Relaxed structures from a DFT study of the etch step (*Ge)3GeCl + Cl(g) → (*Ge)2GeCl2 + *Ge• (Cl• breaking the Ge-Ge back bond) on Ge(111), with one Cl on each top Ge atom

They can include metastable forms and reference structures, such as a clean host or a free molecule. Learned potentials proposed many of the starting structures, and made any amorphous part.

A slab (Cl10Ge54H9), relaxed in r2SCAN+rVV10 with the first 27 atoms held:
73
Lattice="11.9997 0 0 -5.9999 10.3921 0 0 0 27.5" pbc="T T F"
H 0 0 6
H 4 0 6
H 8 0 6
H -2 3.464 6
H 2 3.464 6
H 6 3.464 6
H -4 6.928 6
H 0 6.928 6
H 4 6.928 6
Ge 0 0 7.541
Ge 4 0 7.541
Ge 8 0 7.541
Ge -2 3.464 7.541
Ge 2 3.464 7.541
Ge 6 3.464 7.541
Ge -4 6.928 7.541
Ge 0 6.928 7.541
Ge 4 6.928 7.541
Ge 0 2.309 8.357
Ge 4 2.309 8.357
Ge 8 2.309 8.357
Ge -2 5.773 8.357
Ge 2 5.773 8.357
Ge 6 5.773 8.357
Ge -4 9.237 8.357
Ge 0 9.237 8.357
Ge 4 9.237 8.357
Ge 0.016 2.299 10.796
Ge 3.998 2.301 10.765
Ge 8.023 2.301 10.798
Ge -1.998 5.772 10.787
Ge 1.996 5.786 10.796
Ge 6.005 5.784 10.796
Ge 0.012 9.225 10.796
Ge 4.004 9.238 10.808
Ge -3.997 9.251 10.793
Ge 5.99 1.161 11.574
Ge -0.007 4.617 11.611
Ge 3.993 4.607 11.574
Ge 7.997 4.619 11.616
Ge -2.005 8.082 11.615
Ge 10.02 1.15 11.67
Ge 2.009 1.161 11.656
Ge 2.009 8.089 11.677
Ge 6.004 8.101 11.659
Ge 5.962 1.14 13.991
Ge 3.975 4.575 13.989
Ge 1.853 1.062 14.1
Ge 9.999 1.154 14.139
Ge -0.001 4.621 14.052
Ge 7.982 4.609 14.058
Ge -1.99 8.089 14.057
Ge 6.011 8.082 14.123
Ge 2.023 8.092 14.152
Ge 3.941 0.021 14.817
Ge 1.967 3.42 14.818
Ge 5.962 3.443 14.807
Ge 9.985 3.482 14.847
Ge -3.992 6.922 14.847
Ge 7.925 0.046 14.889
Ge 3.999 6.848 14.886
Ge -0.006 6.93 14.858
Ge 5.761 10.276 15.294
Cl 4.298 9.393 16.762
Cl 7.458 0.294 16.975
Cl 0.933 0.571 17.007
Cl 5.992 3.444 16.955
Cl -1.995 3.472 17.001
Cl 1.999 3.638 16.954
Cl 4.011 6.292 16.964
Cl -3.997 6.93 17.001
Cl -0.03 6.904 17.01
Cl -1.866 10.295 16.955

A slab (Cl10Ge54H9), relaxed in r2SCAN+rVV10 with the first 27 atoms held:
73
Lattice="11.9997 0 0 -5.9999 10.3921 0 0 0 27.5" pbc="T T F"
H 0 0 6
H 4 0 6
H 8 0 6
H -2 3.464 6
H 2 3.464 6
H 6 3.464 6
H -4 6.928 6
H 0 6.928 6
H 4 6.928 6
Ge 0 0 7.541
Ge 4 0 7.541
Ge 8 0 7.541
Ge -2 3.464 7.541
Ge 2 3.464 7.541
Ge 6 3.464 7.541
Ge -4 6.928 7.541
Ge 0 6.928 7.541
Ge 4 6.928 7.541
Ge 0 2.309 8.357
Ge 4 2.309 8.357
Ge 8 2.309 8.357
Ge -2 5.773 8.357
Ge 2 5.773 8.357
Ge 6 5.773 8.357
Ge -4 9.237 8.357
Ge 0 9.237 8.357
Ge 4 9.237 8.357
Ge 0.018 2.298 10.796
Ge 3.991 2.296 10.793
Ge 8.003 2.306 10.787
Ge -1.979 5.754 10.798
Ge 2.004 5.766 10.809
Ge 5.995 5.76 10.796
Ge -3.993 9.24 10.766
Ge 0.018 9.229 10.796
Ge 3.988 9.232 10.796
Ge 6 1.155 11.615
Ge 10 1.158 11.611
Ge 8 4.618 11.616
Ge -2.009 8.085 11.575
Ge 6.008 8.09 11.574
Ge 2.001 1.14 11.655
Ge 0.017 4.6 11.67
Ge 3.988 4.602 11.66
Ge 2.001 8.068 11.678
Ge -2.004 8.117 13.992
Ge 6.029 8.121 13.989
Ge 6.003 1.138 14.056
Ge 9.999 1.149 14.052
Ge 2.011 1.324 14.1
Ge 0.003 4.614 14.139
Ge 4.01 4.605 14.124
Ge 8.003 4.634 14.059
Ge 2.006 8.052 14.153
Ge 0.025 0.046 14.817
Ge 3.956 0.035 14.817
Ge 6.012 3.454 14.847
Ge 9.98 3.462 14.847
Ge -3.998 6.965 14.808
Ge -0.075 6.965 14.89
Ge 4.073 6.964 14.888
Ge 1.998 10.39 14.857
Ge 1.984 3.725 15.295
Cl 2.016 5.431 16.765
Cl 8.009 0.032 17.009
Cl 1.971 2.365 17.007
Cl 9.999 3.449 17.001
Cl 6.004 3.453 17.001
Cl -3.983 6.939 16.955
Cl -0.52 7.245 16.977
Cl 4.562 7.227 16.966
Cl -1.846 10.32 16.955
Cl 5.852 10.298 16.953

A slab (Cl10Ge54H9, net moment 1 μB), relaxed in r2SCAN+rVV10 with the first 27 atoms held:
73
Lattice="11.9997 0 0 -5.9999 10.3921 0 0 0 27.5" pbc="T T F"
H 0 0 6
H 4 0 6
H 8 0 6
H -2 3.464 6
H 2 3.464 6
H 6 3.464 6
H -4 6.928 6
H 0 6.928 6
H 4 6.928 6
Ge 0 0 7.541
Ge 4 0 7.541
Ge 8 0 7.541
Ge -2 3.464 7.541
Ge 2 3.464 7.541
Ge 6 3.464 7.541
Ge -4 6.928 7.541
Ge 0 6.928 7.541
Ge 4 6.928 7.541
Ge 0 2.309 8.357
Ge 4 2.309 8.357
Ge 8 2.309 8.357
Ge -2 5.773 8.357
Ge 2 5.773 8.357
Ge 6 5.773 8.357
Ge -4 9.237 8.357
Ge 0 9.237 8.357
Ge 4 9.237 8.357
Ge 0.003 2.308 10.794
Ge 4.003 2.308 10.793
Ge 8.004 2.309 10.795
Ge -1.996 5.772 10.793
Ge 2.002 5.772 10.793
Ge 6.002 5.772 10.793
Ge -3.997 9.238 10.793
Ge 0.008 9.238 10.793
Ge 4.005 9.238 10.795
Ge 2.004 1.153 11.616
Ge 6.005 1.153 11.614
Ge 10.005 1.154 11.619
Ge 0.004 4.617 11.617
Ge 4.003 4.616 11.612
Ge 8.004 4.62 11.616
Ge -1.994 8.081 11.609
Ge 2.006 8.08 11.615
Ge 6.007 8.08 11.615
Ge 6.006 1.147 14.06
Ge 2.003 1.153 14.065
Ge 10.004 1.152 14.069
Ge 0.005 4.613 14.065
Ge 4.004 4.614 14.058
Ge 8.002 4.607 14.066
Ge -1.987 8.083 14.057
Ge 2.005 8.081 14.062
Ge 5.996 8.084 14.065
Ge 2.007 3.461 14.843
Ge 6 3.455 14.839
Ge -3.997 6.924 14.824
Ge 0.009 6.922 14.843
Ge 4.002 6.92 14.842
Ge -5.993 10.39 14.849
Ge -1.996 10.39 14.843
Ge 2.006 10.387 14.845
Ge -1.993 3.461 14.85
Cl 4.022 0.006 16.995
Cl -2.001 3.478 17.001
Cl 2.014 3.46 16.995
Cl 6.023 3.481 16.985
Cl 0.029 6.927 16.995
Cl 4.049 6.919 16.988
Cl -3.824 7.037 16.993
Cl -5.982 10.375 17
Cl 2.012 10.387 16.997
Cl 6.839 6.165 19.24

A slab (Cl10Ge54H9, net moment 1 μB), relaxed in r2SCAN+rVV10 with the first 27 atoms held:
73
Lattice="11.9997 0 0 -5.9999 10.3921 0 0 0 27.5" pbc="T T F"
H 0 0 6
H 4 0 6
H 8 0 6
H -2 3.464 6
H 2 3.464 6
H 6 3.464 6
H -4 6.928 6
H 0 6.928 6
H 4 6.928 6
Ge 0 0 7.541
Ge 4 0 7.541
Ge 8 0 7.541
Ge -2 3.464 7.541
Ge 2 3.464 7.541
Ge 6 3.464 7.541
Ge -4 6.928 7.541
Ge 0 6.928 7.541
Ge 4 6.928 7.541
Ge 0 2.309 8.357
Ge 4 2.309 8.357
Ge 8 2.309 8.357
Ge -2 5.773 8.357
Ge 2 5.773 8.357
Ge 6 5.773 8.357
Ge -4 9.237 8.357
Ge 0 9.237 8.357
Ge 4 9.237 8.357
Ge -0.012 2.307 10.797
Ge 4.001 2.307 10.762
Ge 8.015 2.307 10.797
Ge -1.998 5.771 10.79
Ge 2.008 5.768 10.796
Ge 5.996 5.768 10.796
Ge -4.009 9.221 10.801
Ge 0.014 9.221 10.801
Ge 4.002 9.24 10.81
Ge 2.011 1.158 11.559
Ge 5.994 1.158 11.559
Ge 0.002 4.62 11.611
Ge 4.002 4.606 11.613
Ge 8.004 4.62 11.612
Ge -1.996 8.078 11.617
Ge 10.003 1.145 11.672
Ge 2.023 8.069 11.659
Ge 5.984 8.07 11.661
Ge 2.038 1.197 13.975
Ge 5.975 1.197 13.976
Ge 10.005 1.13 14.149
Ge -0.002 4.61 14.057
Ge 8.015 4.613 14.058
Ge 4.008 4.705 14.061
Ge -1.992 8.1 14.065
Ge 1.974 8.088 14.13
Ge 6.042 8.094 14.131
Ge 4.007 0.032 14.808
Ge 2.022 3.494 14.815
Ge 5.993 3.494 14.814
Ge 0.093 0.056 14.863
Ge 7.918 0.052 14.861
Ge -1.994 3.458 14.859
Ge -3.968 6.915 14.862
Ge -0.017 6.911 14.862
Ge 4.008 7.39 15.339
Cl 4.018 5.803 16.822
Cl 7.45 0.305 16.949
Cl 4.004 8.913 16.91
Cl 4.007 0.011 16.957
Cl 0.56 0.306 16.951
Cl 1.891 3.376 16.959
Cl 6.13 3.372 16.958
Cl -1.99 3.49 17.014
Cl 0.018 6.909 17.017
Cl 8.005 6.911 17.017

A slab (Cl10Ge54H9), relaxed in r2SCAN+rVV10 with the first 27 atoms held:
73
Lattice="11.9997 0 0 -5.9999 10.3921 0 0 0 27.5" pbc="T T F"
H 0 0 6
H 4 0 6
H 8 0 6
H -2 3.464 6
H 2 3.464 6
H 6 3.464 6
H -4 6.928 6
H 0 6.928 6
H 4 6.928 6
Ge 0 0 7.541
Ge 4 0 7.541
Ge 8 0 7.541
Ge -2 3.464 7.541
Ge 2 3.464 7.541
Ge 6 3.464 7.541
Ge -4 6.928 7.541
Ge 0 6.928 7.541
Ge 4 6.928 7.541
Ge 0 2.309 8.357
Ge 4 2.309 8.357
Ge 8 2.309 8.357
Ge -2 5.773 8.357
Ge 2 5.773 8.357
Ge 6 5.773 8.357
Ge -4 9.237 8.357
Ge 0 9.237 8.357
Ge 4 9.237 8.357
Ge -0.011 2.306 10.796
Ge 4.008 2.313 10.766
Ge 8.018 2.304 10.796
Ge -1.997 5.773 10.787
Ge 2.018 5.764 10.797
Ge 5.992 5.763 10.793
Ge -4.006 9.226 10.796
Ge 0.021 9.221 10.798
Ge 4.003 9.233 10.809
Ge 2.009 1.165 11.573
Ge 5.992 1.159 11.574
Ge 0 4.625 11.61
Ge 8 4.623 11.615
Ge -1.999 8.085 11.615
Ge 10.002 1.143 11.677
Ge 4.001 4.608 11.656
Ge 2.017 8.067 11.67
Ge 5.988 8.069 11.661
Ge 2.029 1.197 13.988
Ge 5.995 1.193 13.991
Ge -0.002 4.618 14.052
Ge 8.002 4.606 14.056
Ge 4.01 4.791 14.1
Ge -1.998 8.102 14.058
Ge 2.002 8.084 14.14
Ge 6.01 8.073 14.125
Ge 10.007 1.13 14.153
Ge 4.002 0.041 14.807
Ge 2.023 3.515 14.817
Ge 5.955 3.503 14.816
Ge -3.987 6.922 14.848
Ge -0.02 6.932 14.847
Ge 0.073 0.04 14.888
Ge 7.926 0.043 14.889
Ge -2.001 3.467 14.856
Ge 3.983 7.196 15.296
Cl 4.017 8.903 16.765
Cl 4.018 0.015 16.955
Cl 0.565 0.305 16.965
Cl 7.479 0.324 16.976
Cl 1.851 3.372 16.952
Cl 6.15 3.399 16.955
Cl -1.99 3.5 17.008
Cl 3.966 5.836 17.006
Cl -3.995 6.923 17.001
Cl -0.003 6.92 17.001
